Relaxed structures from a DFT study of the recoil ejection of SiF3 from the surface of Si(100)-(2×1), with one H on each dimer atom, then modified (added HF: 2.5 per nm²)

They can include metastable forms, forms that only their symmetry keeps from distorting, and reference structures, such as a clean host or a free molecule. Many lattices were held, and may come from another functional. Learned potentials proposed many of the starting structures, and made any amorphous part.

A slab (3 F, 27 H and 56 Si atoms), relaxed in r2SCAN with the first 32 atoms held:
86
Lattice="10.8715 0 0 0 10.8715 0 0 0 24.7" pbc="T T F"
H 0.806 0.806 2.005
H 6.239 0.804 2
H 1.912 1.912 2.005
H 7.35 1.914 2
H 3.524 3.524 2.005
H 8.957 3.522 2
H 4.63 4.63 2.005
H 10.068 4.632 2
H 0.804 6.239 2
H 6.242 6.242 2.005
H 7.348 7.348 2.005
H 1.914 7.35 2
H 3.522 8.957 2
H 8.959 8.959 2.005
H 4.632 10.068 2
H 10.066 10.066 2.005
Si 0 0 2.928
Si 5.436 0 2.928
Si 2.718 2.718 2.928
Si 8.154 2.718 2.928
Si 0 5.436 2.928
Si 5.436 5.436 2.928
Si 2.718 8.154 2.928
Si 8.154 8.154 2.928
Si 4.077 1.359 4.287
Si 9.513 1.359 4.287
Si 1.359 4.077 4.287
Si 6.795 4.077 4.287
Si 4.077 6.795 4.287
Si 9.513 6.795 4.287
Si 1.359 9.513 4.287
Si 6.795 9.513 4.287
Si 5.455 2.708 5.637
Si 10.856 2.73 5.641
Si 2.691 5.46 5.62
Si 5.45 8.169 5.648
Si 2.722 10.857 5.638
Si 8.173 5.432 5.651
Si 10.869 8.137 5.652
Si 8.142 10.864 5.665
Si 4.054 4.085 6.904
Si 1.322 1.33 6.951
Si 1.363 6.801 7.04
Si 6.829 6.812 6.989
Si 9.471 9.447 7.011
Si 4.096 9.524 7.025
Si 6.81 1.376 7.054
Si 9.522 4.086 7.052
Si 2.718 2.703 8.222
Si 5.394 5.469 8.216
Si 10.81 10.845 8.292
Si 5.432 0.024 8.419
Si 8.172 2.74 8.448
Si 0.057 5.4 8.438
Si 2.736 8.17 8.393
Si 8.155 8.102 8.473
Si 6.65 4.124 9.625
Si 4.037 1.461 9.705
Si 1.456 3.978 9.719
Si 4.101 6.746 9.702
Si 1.388 9.637 9.662
Si 9.565 1.325 9.754
Si 9.663 6.815 9.837
Si 6.782 9.515 9.774
H 7.334 5.216 10.374
Si 2.266 0.535 10.919
Si 4.927 3.251 10.939
Si 3.218 4.939 10.938
Si 0.535 2.197 10.953
Si 0.308 8.145 11.045
Si 8.069 0.102 11.089
Si 5.336 8.197 11.066
F 8.947 3.957 11.624
H 1.368 7.24 11.561
H 7.134 1.08 11.71
Si 9.145 5.54 11.744
H 4.352 9.099 11.728
H 6.072 7.471 12.127
H 10.493 8.751 12.213
H 8.756 10.25 12.188
H 2.624 0.13 12.307
H 5.327 2.876 12.323
H 2.839 5.298 12.332
H 0.23 2.55 12.364
F 10.449 5.627 12.664
F 7.967 6.059 12.675
